Relaxed structures: P6/mmm MgB2(10-11) on Ia-3 Gd2O3(110)

6 cells of MgB2(10-11) on 1 of Gd2O3(110), with [2-1-1-3] along [1-1-1]; the film is strained by +0.9% and −0.3% in the plane and +0.0% along its normal. The learned potential PET-MAD placed the film on the substrate, for up to three pairs of terminations. DFT then relaxed up to 6 Å on each side of the interface, with the rest of the substrate held and the rest of the film rigid, and the same atoms of each slab alone.

The interface (72 B, 40 Gd, 36 Mg and 60 O atoms), relaxed in r2SCAN+rVV10:
208
Lattice="9.281 0 0 -3.0936 8.7502 0 0 0 43.2" pbc="T T F"
O 5.227 0.868 6.561
Gd 1.771 5.185 6.633
O 5.501 8.121 6.601
O 3.972 5.198 6.68
Gd 4.447 2.975 6.828
O -0.416 5.6 6.792
Gd -1.784 7.336 6.832
O 2.098 3.131 6.905
Gd 7.387 1.198 6.984
O 6.569 3.303 6.967
Gd 4.451 6.703 8.18
O -0.764 8.646 8.16
O 2.084 6.516 8.302
Gd -1.507 4.33 8.417
O -0.491 2.303 8.453
Gd 1.518 8.736 8.481
O 6.686 6.398 8.588
O 6.862 0.111 8.826
Gd 1.705 2.024 8.761
O 4.056 2.179 8.828
O 6.68 3.291 10.225
O 4.108 5.671 10.202
Gd -1.333 7.495 10.184
O -0.475 5.331 10.313
Gd 7.919 1.392 10.39
Gd 1.743 5.739 10.399
O 2.074 3.516 10.461
O 0.834 7.917 10.546
O 0.865 0.794 10.562
Gd 4.456 3.443 10.621
O 3.95 8.743 11.91
Gd 7.54 4.512 11.992
O -2.355 6.801 12.005
O 3.833 1.873 12.135
Gd 1.547 2.188 12.23
Gd 4.641 6.563 12.23
O -0.739 2.502 12.324
O 5.331 4.383 12.549
O 2.355 6.324 12.455
Gd 1.741 8.613 12.467
Gd 7.928 0.957 13.886
O 2.238 3.554 13.958
O -0.856 5.189 13.971
O 1.01 0.875 14.052
Gd 4.447 3.007 14.124
Gd -1.741 7.382 14.124
O 0.489 7.807 14.196
O 5.699 1.107 14.29
O 5.177 7.485 14.277
Gd 1.353 5.606 14.362
O 5.448 4.3 15.699
O 8.271 2.14 15.794
Gd 1.353 2.325 15.781
O 2.605 6.7 15.924
Gd 4.641 0 16.018
Gd -1.547 4.375 16.018
O 3.582 2.05 16.113
O -2.083 6.61 16.244
O 0.739 4.45 16.338
Gd 4.835 6.426 16.256
Gd 4.835 3.144 17.675
O 0.489 7.643 17.747
O 5.699 0.943 17.841
O 1.01 1.265 17.76
Gd 7.928 1.368 17.913
Gd 1.741 5.743 17.913
O 5.177 7.875 17.985
O 7.043 3.562 18.066
O 3.95 5.196 18.079
Gd -1.741 7.794 18.151
O 0.822 4.379 19.483
Gd 4.459 0.147 19.574
O 3.839 2.412 19.583
O 6.92 6.225 19.684
Gd 1.559 2.209 19.786
Gd 4.631 6.555 19.822
O 2.362 6.878 19.892
Gd -1.354 4.213 20.044
O -0.874 8.739 20.045
O 8.544 1.927 20.069
O 5.397 0.837 21.544
Gd 1.75 5.356 21.5
O 4.122 5.245 21.621
Gd -1.698 7.408 21.597
Gd 4.453 3.013 21.745
O 5.379 7.856 21.677
O 2.083 3.143 21.801
O 6.721 3.433 21.85
O -0.54 5.487 21.915
Gd 7.578 1.215 22.038
O 2.45 0.008 22.854
O 2.164 6.637 23.236
Gd 4.342 6.692 23.415
Gd 1.448 8.746 23.51
O -0.495 2.345 23.601
Gd -1.493 4.3 23.555
Gd 1.772 1.934 23.665
O 4.037 2.229 23.756
O 7.02 0.094 23.955
O 6.304 6.014 24.628
B 3.868 8.707 25.418
B 5.239 5.791 25.743
Mg 4.049 2.235 25.842
B 2.65 0.065 25.863
Mg -0.708 2.185 25.868
B 6.316 2.986 25.901
B 1.606 2.99 25.98
B 0.391 5.827 25.954
Mg -2.672 7.914 26.066
Mg 2.932 5.004 26.154
B 4.201 7.127 26.215
B 6.274 1.328 26.282
B 1.704 1.361 26.339
B 0.624 4.266 26.337
Mg 7.482 5.061 26.343
B -0.388 7.202 26.304
B 5.275 4.216 26.427
Mg 1.849 7.941 26.374
B 3.274 6.805 27.844
B 0.604 0.976 27.865
B 5.313 0.994 27.892
B 4.264 3.862 27.875
B -1.438 6.802 27.918
B -0.401 3.903 27.951
Mg 7.631 0.175 28.189
Mg 3.001 0.199 28.28
Mg 1.995 3.08 28.303
Mg 6.611 3.055 28.292
Mg 0.961 5.992 28.329
Mg 5.552 6.01 28.265
B -0.329 2.277 28.526
B -2.395 8.113 28.524
B 4.331 2.263 28.554
B -1.352 5.191 28.611
B 3.307 5.189 28.559
B 2.272 8.104 28.58
B 3.3 1.902 30.009
B 7.933 1.906 30.001
B 2.279 4.827 30.008
B 6.901 4.829 30.025
B 1.24 7.747 30.01
B 5.865 7.747 29.997
Mg 3.581 6.931 30.347
Mg 0.985 1.098 30.358
Mg 5.638 1.095 30.356
Mg -0.032 4.009 30.375
Mg 4.599 4.009 30.35
Mg -1.073 6.938 30.367
B 3.328 0.281 30.71
B 7.968 0.281 30.71
B 2.297 3.198 30.71
B 6.937 3.198 30.71
B 1.265 6.115 30.71
B 5.906 6.115 30.71
B 1.288 2.843 32.12
B 5.928 2.843 32.12
B 0.256 5.76 32.12
B 4.897 5.76 32.12
B -0.775 8.677 32.12
B 3.866 8.677 32.12
Mg 3.619 2.024 32.448
Mg 8.259 2.024 32.448
Mg 2.588 4.94 32.448
Mg 7.228 4.94 32.448
Mg 1.556 7.857 32.448
Mg 6.197 7.857 32.448
B 1.294 1.203 32.812
B 5.934 1.203 32.812
B 0.263 4.12 32.812
B 4.903 4.12 32.812
B -0.769 7.037 32.812
B 3.872 7.037 32.812
B 0.294 0.85 34.244
B 4.934 0.85 34.244
B -0.737 3.766 34.244
B 3.903 3.766 34.244
B -1.769 6.683 34.244
B 2.872 6.683 34.244
Mg 2.634 0.035 34.48
Mg 7.274 0.035 34.48
Mg 1.603 2.951 34.48
Mg 6.243 2.951 34.48
Mg 0.571 5.868 34.48
Mg 5.212 5.868 34.48
B -0.664 2.152 34.928
B 3.976 2.152 34.928
B -1.695 5.069 34.928
B 2.945 5.069 34.928
B -2.727 7.986 34.928
B 1.914 7.986 34.928
B 2.973 1.795 36.505
B 7.613 1.795 36.505
B 1.942 4.711 36.505
B 6.582 4.711 36.505
B 0.91 7.628 36.505
B 5.551 7.628 36.505
Mg 0.686 0.983 36.705
Mg 5.327 0.983 36.705
Mg -0.345 3.9 36.705
Mg 4.295 3.9 36.705
Mg -1.377 6.816 36.705
Mg 3.264 6.816 36.705
B 3.071 0.188 36.836
B 7.711 0.188 36.836
B 2.039 3.104 36.836
B 6.68 3.104 36.836
B 1.008 6.021 36.836
B 5.649 6.021 36.836

The strained slab of P6/mmm MgB2(10-11) alone (72 B and 36 Mg atoms), relaxed in r2SCAN+rVV10:
108
Lattice="9.281 0 0 -3.0936 8.7502 0 0 0 24" pbc="T T F"
B 1.469 2.891 6.49
B 6.11 2.891 6.49
B 0.438 5.808 6.49
B 5.079 5.808 6.49
B -0.593 8.725 6.49
B 4.047 8.724 6.49
Mg 3.871 2.098 6.677
Mg 8.511 2.098 6.677
Mg 2.839 5.015 6.677
Mg 7.48 5.015 6.677
Mg 1.808 7.932 6.677
Mg 6.449 7.932 6.676
B 1.602 1.296 6.826
B 6.242 1.296 6.826
B 0.571 4.212 6.826
B 5.211 4.212 6.826
B -0.461 7.129 6.826
B 4.18 7.129 6.826
B 0.592 0.944 8.482
B 5.233 0.944 8.482
B -0.439 3.86 8.482
B 4.201 3.86 8.482
B -1.47 6.777 8.482
B 3.17 6.777 8.482
Mg 2.973 0.144 8.893
Mg 7.613 0.144 8.893
Mg 1.942 3.061 8.893
Mg 6.582 3.061 8.893
Mg 0.91 5.977 8.893
Mg 5.551 5.977 8.893
B -0.354 2.245 9.119
B 4.286 2.245 9.119
B -1.386 5.162 9.119
B 3.255 5.162 9.119
B -2.417 8.078 9.119
B 2.224 8.078 9.119
B 3.275 1.89 10.595
B 7.916 1.89 10.595
B 2.244 4.807 10.595
B 6.885 4.807 10.595
B 1.213 7.723 10.595
B 5.854 7.724 10.595
Mg 0.967 1.077 10.954
Mg 5.607 1.077 10.954
Mg -0.064 3.993 10.954
Mg 4.576 3.993 10.954
Mg -1.096 6.91 10.954
Mg 3.545 6.91 10.954
B 3.302 0.262 11.297
B 7.942 0.262 11.297
B 2.27 3.179 11.297
B 6.911 3.179 11.297
B 1.239 6.095 11.297
B 5.88 6.095 11.297
B 1.261 2.824 12.707
B 5.902 2.824 12.707
B 0.23 5.74 12.707
B 4.871 5.74 12.707
B -0.801 8.657 12.707
B 3.839 8.657 12.707
Mg 3.593 2.004 13.036
Mg 8.233 2.004 13.036
Mg 2.561 4.921 13.036
Mg 7.202 4.921 13.036
Mg 1.53 7.838 13.036
Mg 6.171 7.838 13.036
B 1.268 1.183 13.399
B 5.908 1.183 13.399
B 0.236 4.1 13.399
B 4.877 4.1 13.399
B -0.795 7.017 13.399
B 3.846 7.017 13.399
B 0.268 0.83 14.832
B 4.908 0.83 14.832
B -0.764 3.747 14.832
B 3.877 3.747 14.832
B -1.795 6.663 14.832
B 2.846 6.663 14.832
Mg 2.608 0.015 15.068
Mg 7.248 0.015 15.068
Mg 1.576 2.932 15.068
Mg 6.217 2.932 15.068
Mg 0.545 5.849 15.068
Mg 5.186 5.849 15.068
B -0.69 2.132 15.515
B 3.95 2.132 15.515
B -1.721 5.049 15.515
B 2.919 5.049 15.515
B -2.753 7.966 15.515
B 1.888 7.966 15.515
B 2.947 1.775 17.093
B 7.587 1.775 17.093
B 1.915 4.692 17.093
B 6.556 4.692 17.093
B 0.884 7.608 17.093
B 5.525 7.608 17.093
Mg 0.66 0.963 17.292
Mg 5.3 0.963 17.292
Mg -0.371 3.88 17.292
Mg 4.269 3.88 17.292
Mg -1.403 6.797 17.292
Mg 3.238 6.797 17.292
B 3.044 0.168 17.423
B 7.685 0.168 17.423
B 2.013 3.085 17.423
B 6.654 3.085 17.423
B 0.982 6.001 17.423
B 5.622 6.001 17.423

The interface (72 B, 40 Gd, 36 Mg and 60 O atoms), relaxed in r2SCAN+rVV10:
208
Lattice="9.281 0 0 -3.0936 8.7502 0 0 0 43.2" pbc="T T F"
O 0.876 4.303 6.514
O 3.855 2.333 6.579
Gd 4.344 0.209 6.713
O 6.716 5.975 6.745
O 2.48 7.079 6.793
Gd 1.564 2.264 6.888
Gd 4.66 6.597 6.902
Gd -1.237 4.229 7.049
O 2.286 0.023 7.114
O -0.645 2.017 7.085
Gd 1.751 5.41 8.207
O 5.312 7.934 8.421
O 5.322 0.85 8.495
O 4.087 5.288 8.484
Gd -1.749 7.345 8.497
Gd 4.469 3.035 8.588
O 6.683 3.417 8.719
O -0.466 5.474 8.732
Gd 7.563 1.28 8.819
O 2.132 3.162 8.788
O -0.739 8.64 10.132
O 2.097 6.539 10.211
Gd 4.433 6.73 10.257
O -0.471 2.337 10.389
Gd 4.632 0 10.482
Gd -1.538 4.38 10.471
O 6.663 6.421 10.531
Gd 1.75 2.035 10.697
O 4.095 2.215 10.706
O 6.93 0.077 10.789
O 6.676 3.268 12.142
Gd -1.353 7.519 12.071
O -0.489 5.319 12.236
O 4.104 5.64 12.155
Gd 7.928 1.368 12.308
Gd 1.741 5.743 12.308
O 2.084 3.5 12.38
O 0.856 0.821 12.474
Gd 4.447 3.418 12.546
O 0.856 7.937 12.461
O 3.95 8.743 13.883
Gd 7.54 4.512 13.965
O -2.355 6.801 13.978
O 3.833 1.873 14.108
Gd 1.547 2.188 14.203
Gd 4.641 6.563 14.203
O -0.739 2.502 14.297
O 2.355 6.324 14.428
Gd 1.741 8.613 14.44
O 5.331 4.383 14.522
Gd 7.928 0.957 15.86
O 2.238 3.554 15.931
O -0.856 5.189 15.944
O 1.01 0.875 16.025
Gd 4.447 3.007 16.097
Gd -1.741 7.382 16.097
O 0.489 7.807 16.169
O 5.699 1.107 16.263
Gd 1.353 5.606 16.335
O 5.177 7.485 16.25
O 5.448 4.3 17.672
O 8.271 2.14 17.767
Gd 1.353 2.325 17.754
O 2.605 6.7 17.897
Gd 4.641 0 17.991
Gd -1.547 4.375 17.991
O 3.582 2.05 18.086
Gd 4.835 6.426 18.229
O -2.083 6.61 18.216
O 0.739 4.45 18.311
Gd 4.82 3.134 19.649
O 1.008 1.274 19.721
O 0.491 7.698 19.772
O 5.696 0.932 19.855
Gd 7.929 1.35 19.875
Gd 1.714 5.766 19.903
O 5.205 7.879 19.891
O 7.038 3.587 20.029
O 3.891 5.171 19.989
Gd -1.747 7.822 20.132
O 3.836 2.364 21.537
Gd 4.431 0.121 21.613
O 0.791 4.531 21.616
Gd 4.598 6.562 21.746
Gd 1.54 2.273 21.768
O 6.949 6.331 21.788
O -0.704 2.047 21.937
O 2.338 6.904 21.863
Gd -1.462 4.258 21.959
O 2.206 0.08 22.131
O 5.108 8.141 23.157
O 4.018 5.111 23.269
O 6.545 3.317 23.428
Gd 1.906 5.38 23.487
Gd 4.372 2.991 23.632
Gd -2.076 7.716 23.644
O 2.041 3.135 23.747
Gd 7.621 1.378 23.81
O 5.308 0.753 23.895
O -0.476 6.608 24.903
B 5.02 0.538 25.358
Mg 1.683 2.567 25.619
B 0.457 0.476 25.794
B -1.574 6.291 25.902
B -0.638 3.417 25.985
B 2.905 6.33 26.02
B 2.14 7.73 26.11
Mg -0.236 8.448 26.139
B 4.169 1.824 26.24
B 3.941 3.412 26.196
B -0.483 1.803 26.342
Mg 0.657 5.519 26.308
Mg 5.422 5.526 26.261
Mg 4.457 8.374 26.348
Mg 6.437 2.72 26.388
B 3.083 4.764 26.443
B -2.565 7.611 26.449
B -1.563 4.696 26.528
B 3.163 1.514 27.888
B 1.107 7.301 27.916
B 7.753 1.464 28.013
B 2.105 4.376 27.994
B 6.749 4.378 28.033
B 5.74 7.278 27.974
Mg 0.875 0.682 28.263
Mg 5.505 0.657 28.344
Mg -0.153 3.55 28.362
Mg -1.211 6.5 28.37
Mg 3.459 6.489 28.419
Mg 4.492 3.594 28.479
B 0.152 8.623 28.544
B 2.187 2.763 28.614
B 1.158 5.694 28.633
B 6.812 2.751 28.687
B 5.79 5.679 28.68
B 4.764 8.59 28.65
B 1.174 2.402 30.073
B 5.806 2.395 30.122
B 0.139 5.329 30.084
B 4.776 5.324 30.125
B -0.891 8.25 30.065
B 3.739 8.252 30.107
Mg 3.492 1.589 30.437
Mg 1.435 7.433 30.437
Mg 6.086 7.436 30.442
Mg 8.156 1.592 30.457
Mg 2.459 4.503 30.459
Mg 7.117 4.508 30.461
B 1.195 0.778 30.797
B 5.835 0.778 30.797
B 0.164 3.695 30.797
B 4.804 3.695 30.797
B -0.867 6.612 30.797
B 3.773 6.612 30.797
B 0.186 0.423 32.207
B 4.827 0.423 32.207
B -0.845 3.34 32.207
B 3.795 3.34 32.207
B -1.876 6.257 32.207
B 2.764 6.257 32.207
Mg 1.486 2.52 32.536
Mg 6.127 2.52 32.536
Mg 0.455 5.437 32.536
Mg 5.095 5.437 32.536
Mg -0.576 8.354 32.536
Mg 4.064 8.354 32.536
B 3.802 1.7 32.899
B 8.442 1.7 32.899
B 2.77 4.616 32.899
B 7.411 4.616 32.899
B 1.739 7.533 32.899
B 6.38 7.533 32.899
B 2.802 1.346 34.331
B 7.442 1.346 34.331
B 1.77 4.263 34.331
B 6.411 4.263 34.331
B 0.739 7.18 34.331
B 5.38 7.18 34.331
Mg 0.501 0.531 34.568
Mg 5.142 0.531 34.568
Mg -0.53 3.448 34.568
Mg 4.11 3.448 34.568
Mg -1.561 6.365 34.568
Mg 3.079 6.365 34.568
B 1.844 2.649 35.015
B 6.484 2.649 35.015
B 0.813 5.565 35.015
B 5.453 5.565 35.015
B -0.219 8.482 35.015
B 4.422 8.482 35.015
B 0.84 2.291 36.593
B 5.481 2.291 36.593
B -0.191 5.208 36.593
B 4.449 5.208 36.593
B -1.222 8.125 36.593
B 3.418 8.125 36.593
Mg 3.194 1.48 36.792
Mg 7.834 1.48 36.792
Mg 2.163 4.396 36.792
Mg 6.803 4.396 36.792
Mg 1.131 7.313 36.792
Mg 5.772 7.313 36.792
B 0.938 0.684 36.923
B 5.578 0.684 36.923
B -0.093 3.601 36.923
B 4.547 3.601 36.923
B -1.125 6.518 36.923
B 3.516 6.518 36.923
